Relaxed surfaces of LiRhGe4 (I4/mcm)

Miller indices refer to the conventional cell with roughly a = 6.1 Å, c = 10.2 Å. A slab's termination, or an adsorbate's site, needn't be the most stable one. Unless it was free, the lattice is the bulk crystal's, which may come from another functional.

A (001) slab (24 Ge, 6 Li and 6 Rh atoms), relaxed in r2SCAN+rVV10:
36
Lattice="6.0783 0 0 0 6.0783 0 0 0 29.628" pbc="T T F"
Li 0 0 7.015
Ge 3.96 0.955 8.409
Ge 0.955 2.118 8.409
Ge 5.123 3.96 8.409
Ge 2.118 5.123 8.409
Rh 3.039 3.039 9.646
Rh 0 0 9.709
Ge 2.142 0.89 10.676
Ge 5.188 2.142 10.676
Ge 0.89 3.936 10.676
Ge 3.936 5.188 10.676
Li 0 0 12.228
Li 3.039 3.039 12.195
Ge 2.132 0.91 13.662
Ge 5.168 2.132 13.662
Ge 0.91 3.946 13.662
Ge 3.946 5.168 13.662
Rh 0 0 14.814
Rh 3.039 3.039 14.814
Ge 3.946 0.91 15.966
Ge 0.91 2.132 15.966
Ge 5.168 3.946 15.966
Ge 2.132 5.168 15.966
Li 0 0 17.4
Li 3.039 3.039 17.433
Ge 3.936 0.89 18.952
Ge 0.89 2.142 18.952
Ge 5.188 3.936 18.952
Ge 2.142 5.188 18.952
Rh 0 0 19.919
Rh 3.039 3.039 19.982
Ge 2.118 0.955 21.219
Ge 5.123 2.118 21.219
Ge 0.955 3.96 21.219
Ge 3.96 5.123 21.219
Li 0 0 22.613

A (110) slab (24 Ge, 6 Li and 6 Rh atoms), relaxed in r2SCAN+rVV10 with the first 12 atoms held:
36
Lattice="6.6665 0 0 -1.1245 6.5709 0 0 0 25.9432" pbc="T T F"
Ge 5.068 0.225 11.468
Ge 4.369 3.06 11.468
Ge 2.279 4.823 11.468
Ge -0.633 5.034 11.468
Ge 2.431 0.761 12.759
Ge 0.34 2.524 12.759
Li 0 0 13.617
Rh 4.719 1.643 13.617
Li 2.771 3.285 13.617
Rh 0.823 4.928 13.617
Ge 5.202 4.047 14.475
Ge 3.111 5.81 14.475
Ge 3.458 1.634 7.009
Ge 5.979 1.651 7.009
Ge 1.028 3.685 7.009
Ge 0.619 6.172 7.009
Ge 5.371 3.904 8.381
Ge 2.942 5.953 8.381
Li 2.802 3.322 9.099
Li 5.511 6.535 9.099
Rh 4.719 1.643 9.415
Rh 0.823 4.928 9.415
Ge 2.399 0.788 10.142
Ge 0.372 2.497 10.142
Ge 6.221 1.519 15.759
Ge 3.216 1.767 15.759
Ge 1.199 3.468 15.759
Ge 0.447 6.388 15.759
Ge 5.127 4.11 17.043
Ge 3.186 5.747 17.043
Rh 4.719 1.643 17.72
Rh 0.823 4.928 17.72
Li 2.786 3.303 18.485
Li 5.527 6.553 18.485
Ge 2.841 0.415 18.704
Ge -0.07 2.87 18.704

A (114) slab (40 Ge, 10 Li and 10 Rh atoms), relaxed in r2SCAN+rVV10:
60
Lattice="8.596 0 0 4.298 9.993 0 0 0 26.0141" pbc="T T F"
Ge 10.745 5.828 7.622
Ge 6.447 3.92 8.179
Li 0.089 0.11 8.295
Li 4.209 0.11 8.295
Ge 4.015 7.558 8.383
Ge 8.879 7.558 8.383
Ge 3.446 2.696 8.783
Ge 9.448 2.696 8.783
Rh 4.296 5.038 8.814
Rh 8.598 5.038 8.814
Ge 6.447 6.524 9.082
Ge 6.447 1.525 9.312
Ge 2.149 4.924 10.137
Ge 6.447 9.946 10.119
Ge 5.184 3.691 10.739
Ge 7.71 3.691 10.739
Rh 4.314 1.273 10.813
Rh 8.58 1.273 10.813
Ge 9.43 8.778 10.767
Ge 12.06 8.778 10.767
Li 4.344 6.279 10.888
Li 8.55 6.279 10.888
Ge 2.149 2.581 11.278
Ge 6.447 7.732 11.518
Ge 6.447 1.01 12.148
Ge 10.745 6.312 12.47
Ge 5.175 9.989 12.813
Ge 7.719 9.989 12.813
Li 4.298 2.599 13.007
Li 8.596 2.599 13.007
Rh 4.306 7.595 13.007
Rh 8.588 7.595 13.007
Ge 5.175 5.201 13.201
Ge 7.719 5.201 13.201
Ge 10.745 8.879 13.545
Ge 2.149 4.188 13.866
Ge 6.447 7.458 14.496
Ge 6.447 2.617 14.736
Li 4.344 8.912 15.126
Li 8.55 8.912 15.126
Rh 4.282 3.925 15.201
Rh 8.612 3.925 15.201
Ge 3.464 6.413 15.247
Ge 9.43 6.413 15.247
Ge 0.886 1.507 15.276
Ge 3.412 1.507 15.276
Ge 6.447 0.274 15.878
Ge 6.447 5.245 15.895
Ge 2.149 3.673 16.702
Ge 6.447 8.667 16.932
Rh 4.3 0.159 17.2
Rh 8.594 0.159 17.2
Ge 5.15 2.501 17.231
Ge 7.744 2.501 17.231
Ge 4.015 7.632 17.631
Ge 8.879 7.632 17.631
Li 4.387 5.088 17.72
Li 8.507 5.088 17.72
Ge 2.149 1.278 17.835
Ge 10.745 9.362 18.392

A (100) slab (32 Ge, 8 Li and 8 Rh atoms), relaxed in r2SCAN+rVV10:
48
Lattice="6.0783 0 0 0 10.192 0 0 0 25.2828" pbc="T T F"
Ge 1.01 1.84 7.044
Ge 5.068 3.256 7.044
Ge 5.068 6.936 7.044
Ge 1.01 8.352 7.044
Li 3.068 0 7.5
Li 3.01 5.096 7.5
Rh 3.039 2.548 8.276
Rh 3.039 7.644 8.276
Ge 5.175 1.359 8.933
Ge 0.904 3.737 8.933
Ge 0.904 6.455 8.933
Ge 5.175 8.833 8.933
Ge 2.086 1.319 10.197
Ge 3.993 3.777 10.197
Ge 3.993 6.415 10.197
Ge 2.086 8.873 10.197
Li 6.034 0 11.095
Rh 0 2.548 11.118
Li 0.044 5.096 11.095
Rh 0 7.644 11.118
Ge 3.931 1.384 12.038
Ge 2.148 3.712 12.038
Ge 2.148 6.48 12.038
Ge 3.931 8.808 12.038
Ge 0.891 1.384 13.245
Ge 5.187 3.712 13.245
Ge 5.187 6.48 13.245
Ge 0.891 8.808 13.245
Li 2.995 0 14.187
Rh 3.039 2.548 14.164
Li 3.083 5.096 14.187
Rh 3.039 7.644 14.164
Ge 5.125 1.319 15.086
Ge 0.953 3.777 15.086
Ge 0.953 6.415 15.086
Ge 5.125 8.873 15.086
Ge 2.136 1.359 16.35
Ge 3.943 3.737 16.35
Ge 3.943 6.455 16.35
Ge 2.136 8.833 16.35
Rh 0 2.548 17.007
Rh 0 7.644 17.007
Li 0.029 0 17.783
Li 6.049 5.096 17.783
Ge 4.049 1.84 18.239
Ge 2.029 3.256 18.239
Ge 2.029 6.936 18.239
Ge 4.049 8.352 18.239

A (111) slab (48 Ge, 12 Li and 12 Rh atoms), relaxed in r2SCAN+rVV10 with the first 27 atoms held:
72
Lattice="8.596 0 0 -4.298 11.0612 0 0 0 27.0116" pbc="T T F"
Li 0 0 11.39
Li 4.298 0 11.39
Ge -2.149 9.468 11.649
Ge -0.858 6.79 11.921
Ge 5.156 6.79 11.921
Ge 2.149 3.769 12.048
Rh 0 2.348 12.38
Rh 4.298 2.348 12.38
Ge 2.149 0.926 12.712
Ge 0.858 8.966 12.839
Ge 3.44 8.966 12.839
Ge 2.149 6.289 13.11
Li 0 4.696 13.37
Li 4.298 4.696 13.37
Ge 6.447 3.102 13.63
Ge 5.156 0.425 13.901
Ge 7.738 0.425 13.901
Ge -2.149 8.465 14.028
Rh 0 7.043 14.36
Rh 4.298 7.043 14.36
Ge -2.149 5.622 14.692
Ge 0.858 2.601 14.819
Ge 3.44 2.601 14.819
Ge -2.149 10.984 15.091
Li 0 9.391 15.35
Li 4.298 9.391 15.35
Ge 2.149 7.798 15.61
Li 0.022 1.671 7.164
Li 4.275 1.673 7.167
Ge 2.148 3.722 7.472
Ge 6.445 0.004 7.563
Ge 6.447 4.795 7.946
Rh 0.01 3.88 8.62
Rh 4.288 3.883 8.62
Ge 6.448 2.361 8.705
Ge -3.938 10.602 8.772
Ge -0.361 10.603 8.775
Li -0.077 6.558 8.93
Li 4.375 6.558 8.935
Ge -2.151 8.567 9.104
Ge 2.149 4.879 9.738
Ge 0.896 1.959 9.923
Ge 3.406 1.964 9.926
Ge 2.149 10.09 9.953
Rh 0.006 8.738 10.513
Rh 4.289 8.738 10.514
Ge 2.148 7.358 10.597
Ge -0.868 4.332 10.882
Ge 5.169 4.334 10.883
Ge 6.448 1.603 11.126
Ge 0.821 5.081 15.824
Ge 3.409 5.102 15.798
Ge 6.492 2.094 16.029
Rh 4.282 0.688 16.239
Rh 0.013 0.704 16.26
Ge 2.136 10.415 16.731
Ge -0.848 7.292 16.906
Ge 5.181 7.286 16.875
Ge 6.507 4.476 16.976
Ge 2.121 1.608 17.326
Li 4.389 2.922 17.372
Ge -3.459 9.762 17.821
Ge 2.157 6.482 17.872
Ge -0.85 9.855 17.925
Rh 0.008 5.296 18.133
Rh 4.312 5.285 18.088
Li -0.316 2.69 18.324
Ge 7.681 0.145 18.815
Ge 4.948 0.636 18.795
Ge 2.192 3.922 18.828
Ge 6.424 5.216 19.406
Ge 4.385 3.469 20.046

A (312) slab (48 Ge, 12 Li and 12 Rh atoms), relaxed in r2SCAN+rVV10:
72
Lattice="6.6665 0 0 2.249 15.7035 0 0 0 25.2459" pbc="T T F"
Ge 1.409 5.383 7.346
Ge 1.466 7.929 7.293
Rh 5.875 8.971 7.522
Ge 5.013 11.25 7.568
Ge 3.79 13.49 7.575
Li 7.795 10.694 7.67
Li 6.6 2.44 7.97
Ge 5.91 6.63 8.185
Ge 3.52 9.167 8.407
Ge 7.958 13.164 8.719
Ge 5.508 0.055 8.777
Ge 5.314 15.165 8.943
Ge 4.135 2.68 9.205
Rh 1.91 3.792 9.209
Rh 3.12 11.527 9.238
Li 3.962 5.33 9.318
Ge 1.468 6.233 9.789
Li 5.223 12.775 9.849
Ge 1.731 1.402 9.896
Ge 6.263 8.897 9.886
Ge 6.281 4.061 10.213
Ge 3.601 7.785 10.593
Ge 1.616 10.324 10.798
Rh 5.825 6.507 10.879
Rh 6.952 14.337 10.877
Ge 4.56 10.476 10.987
Ge 2.595 13.163 11.1
Ge 4.25 1.135 11.301
Li 0.022 0.057 11.474
Ge 2.332 3.752 11.639
Li 7.776 7.898 11.782
Ge 6.646 11.972 11.87
Ge 4.666 14.582 11.969
Ge 6.333 2.605 12.312
Rh 1.95 1.363 12.55
Ge 4.381 5.201 12.509
Ge 7.305 5.4 12.737
Rh 3.07 9.238 12.696
Ge 5.353 7.996 12.934
Ge 2.603 11.723 13.277
Ge 7.289 14.333 13.376
Li 3.91 2.703 13.464
Ge 2.688 6.849 13.607
Li 4.998 10.545 13.772
Ge 7.436 9.466 13.945
Ge 4.674 13.142 14.145
Ge 0.46 0.125 14.259
Ge 3.404 0.278 14.448
Rh 5.861 4.094 14.367
Rh 6.984 11.968 14.369
Ge 1.419 2.817 14.653
Ge 5.405 6.541 15.033
Ge 5.423 1.705 15.36
Ge 3.289 9.199 15.35
Li 2.046 13.53 15.397
Ge 3.552 4.368 15.457
Li 1.058 5.271 15.928
Rh 3.11 6.809 16.037
Ge 7.552 7.922 16.041
Rh 4.149 14.778 16.008
Ge 1.955 11.14 16.303
Ge 6.179 10.546 16.469
Ge 5.977 13.141 16.527
Ge 1.5 1.434 16.839
Ge 5.777 3.971 17.061
Li 5.087 8.161 17.276
Li 6.141 15.611 17.575
Rh 5.811 1.631 17.724
Ge 3.479 12.814 17.671
Ge 2.256 15.055 17.678
Ge 3.611 5.219 17.9
Ge 3.554 2.672 17.953

A (102) slab (48 Ge, 12 Li and 12 Rh atoms), relaxed in r2SCAN+rVV10:
72
Lattice="6.0783 0 0 0 15.8637 0 0 0 25.0252" pbc="T T F"
Li 6.008 3.486 7.213
Li 0.07 11.418 7.213
Ge 1.659 1.404 7.336
Ge 4.419 9.335 7.336
Ge 0.895 6.127 7.434
Ge 5.183 14.059 7.434
Ge 5.076 0.971 7.849
Ge 1.003 8.903 7.849
Rh 2.983 7.347 7.892
Rh 3.095 15.279 7.892
Ge 3.871 5.049 8.204
Ge 2.207 12.981 8.204
Ge 5.199 7.407 9.062
Ge 0.879 15.339 9.062
Ge 2.031 3.382 9.152
Ge 4.047 11.314 9.152
Rh 6.053 4.89 9.62
Rh 0.026 12.822 9.62
Li 3.071 0.976 9.685
Li 3.007 8.908 9.685
Ge 5.137 2.546 9.999
Ge 2.062 6.34 9.951
Ge 0.941 10.478 9.999
Ge 4.016 14.272 9.951
Ge 3.913 4.943 11.045
Ge 2.165 12.875 11.045
Ge 0.884 1.16 11.219
Ge 5.194 9.092 11.219
Li 6.021 6.569 11.517
Li 0.057 14.5 11.517
Rh 3.013 2.594 11.553
Rh 3.065 10.526 11.553
Ge 0.914 4.054 11.856
Ge 5.165 11.986 11.856
Ge 3.964 0.207 12.032
Ge 2.114 8.139 12.032
Ge 5.153 2.628 12.993
Ge 0.925 10.56 12.993
Ge 3.953 6.713 13.169
Ge 2.125 14.645 13.169
Rh 0.026 0.241 13.472
Li 2.982 4.199 13.508
Rh 6.052 8.173 13.472
Li 3.096 12.13 13.508
Ge 2.155 1.675 13.806
Ge 3.923 9.607 13.806
Ge 0.874 5.824 13.98
Ge 5.204 13.756 13.98
Ge 3.98 0.289 15.027
Ge 2.098 8.221 15.027
Ge 5.101 4.427 15.075
Ge 0.977 12.359 15.075
Li 6.046 1.859 15.341
Li 0.032 9.791 15.341
Rh 3.014 5.877 15.405
Rh 3.065 13.809 15.405
Ge 5.071 7.385 15.873
Ge 1.008 15.317 15.873
Ge 2.16 3.36 15.964
Ge 3.918 11.292 15.964
Ge 0.832 5.718 16.822
Ge 5.246 13.65 16.822
Rh 6.022 3.42 17.133
Rh 0.056 11.352 17.133
Ge 4.042 1.865 17.176
Ge 2.036 9.796 17.176
Ge 3.934 4.64 17.591
Ge 2.144 12.572 17.591
Ge 1.38 1.432 17.689
Ge 4.698 9.364 17.689
Li 2.969 7.281 17.813
Li 3.109 15.213 17.813

A (321) slab (56 Ge, 14 Li and 14 Rh atoms), relaxed in r2SCAN+rVV10 with the first 30 atoms held:
84
Lattice="6.6665 0 0 -0.522 16.9803 0 0 0 25.8151" pbc="T T F"
Rh 3.072 9.034 10.939
Ge 1.598 0.762 10.996
Ge 4.68 13.283 11.163
Li 5.02 10.623 11.355
Ge 5.36 7.964 11.546
Ge 2.297 3.504 11.713
Rh 0.301 12.213 11.77
Ge 0.784 9.67 11.992
Ge 4.387 5.21 12.16
Ge 0.633 5.414 12.213
Li 2.249 13.802 12.186
Ge 4.236 0.954 12.38
Rh 4.197 15.391 12.602
Ge 2.723 7.119 12.659
Ge 6.326 2.659 12.826
Li 0 0 13.018
Ge -0.182 14.321 13.209
Rh 1.948 1.589 13.434
Ge 3.422 9.861 13.377
Ge 1.909 16.027 13.655
Li 3.895 3.178 13.849
Ge 5.512 11.567 13.823
Ge 1.757 11.771 13.876
Ge 5.36 7.311 14.044
Rh 5.843 4.768 14.265
Ge 3.847 13.476 14.322
Ge 0.784 9.016 14.49
Li 1.125 6.357 14.681
Ge 1.465 3.698 14.872
Ge 4.546 16.218 15.04
Ge 3.348 3.359 7.08
Ge 0.888 3.575 7.058
Li 4.767 11.594 7.186
Ge 5.927 15.512 7.323
Li 2.096 15.212 7.459
Ge 5.476 5.023 7.666
Ge 2.973 0.981 7.755
Rh 0.148 13.381 7.888
Ge 5.883 7.442 8.025
Ge 2.374 12.502 8.053
Li -0.028 1.231 8.176
Ge 2.085 9.929 8.489
Ge 4.448 13.878 8.672
Rh 4.157 16.432 8.66
Ge 4.6 9.497 8.912
Ge 1.369 5.162 9.033
Ge -0.058 11.349 9.289
Rh 1.934 2.67 9.383
Ge 3.665 6.978 9.448
Li 3.877 4.269 9.679
Ge 4.302 1.639 9.897
Li 1.037 7.692 10.029
Ge 0.69 14.178 10.103
Rh 5.842 5.815 10.21
Ge 6.306 3.269 10.28
Ge 2.692 15.827 10.538
Ge 5.693 16.086 10.562
Ge 2.524 11.529 10.651
Rh 3.092 7.949 15.035
Ge 3.582 5.453 15.348
Ge 0.432 0.875 15.478
Ge 3.443 1.138 15.517
Li 4.961 9.628 15.612
Rh 0.305 11.13 15.82
Ge -0.17 13.639 15.76
Ge 5.459 2.787 15.902
Ge 1.792 15.259 16.131
Ge 2.463 9.981 16.532
Rh 4.183 14.328 16.579
Ge 6.235 5.626 16.761
Ge 4.88 12.022 17.228
Li 2.187 12.651 17.164
Ge 1.855 7.28 17.277
Ge 4.536 7.539 17.265
Rh 1.97 0.498 17.387
Ge 1.622 3.092 17.377
Ge 0.031 9.2 17.676
Ge 3.682 4.57 17.762
Li -0.479 15.615 17.828
Ge 3.325 16.055 18.03
Rh 5.897 3.598 18.111
Ge 0.095 1.397 18.597
Li 3.902 1.866 18.618
Ge 0.178 11.465 18.578
